Relaxed surfaces of NaCa3Zr4N8 (R-3m)

Miller indices refer to the conventional cell with roughly a = 6.6 Å, c = 16.8 Å. A slab's termination, or an adsorbate's site, needn't be the most stable one. Unless it was free, the lattice is the bulk crystal's, which may come from another functional.

A (01-12) slab (9 Ca, 24 N, 3 Na and 12 Zr atoms, net moment 2 μB), relaxed in r2SCAN with the first 16 atoms held:
48
Lattice="6.6053 0 0 0 6.7812 0 0 0 27.1091" pbc="T T F"
N 1.633 1.675 12.24
N 4.972 1.675 12.24
Zr 0 0.174 12.359
Zr 3.303 0.174 12.359
Ca 0 3.564 12.359
Na 3.303 3.564 12.359
N 1.633 5.453 12.478
N 4.972 5.453 12.478
N 0 0.084 14.579
N 3.303 0.101 14.616
Ca 1.651 1.956 14.724
Ca 4.954 1.956 14.724
Zr 1.651 5.346 14.724
Zr 4.954 5.346 14.724
N 0 3.81 14.833
N 3.303 3.827 14.869
Na 0 0.029 7.491
Ca 3.303 0.016 7.508
N 1.679 4.843 7.602
N 4.927 4.843 7.602
N 1.681 1.916 7.763
N 4.924 1.916 7.763
Zr 0 3.425 7.767
Zr 3.303 3.408 7.752
N 3.303 3.313 9.828
N 0 3.334 9.858
Zr 1.657 1.744 10.006
Zr 4.948 1.744 10.006
Ca 1.659 5.19 10.011
Ca 4.946 5.19 10.011
N 0 0.279 10.124
N 3.303 0.255 10.077
N 1.669 5.235 16.99
N 4.937 5.235 16.99
Na 0 0.325 17.069
Ca 3.303 0.318 17.063
Zr 0 3.798 17.093
Zr 3.303 3.776 17.077
N 1.671 2.215 17.22
N 4.934 2.215 17.22
Zr 1.644 2.067 19.287
Zr 4.961 2.067 19.287
N 0 3.645 19.294
N 3.303 3.629 19.343
N 3.303 0.609 19.439
Ca 1.639 5.507 19.518
Ca 4.967 5.507 19.518
N 0 0.639 19.557
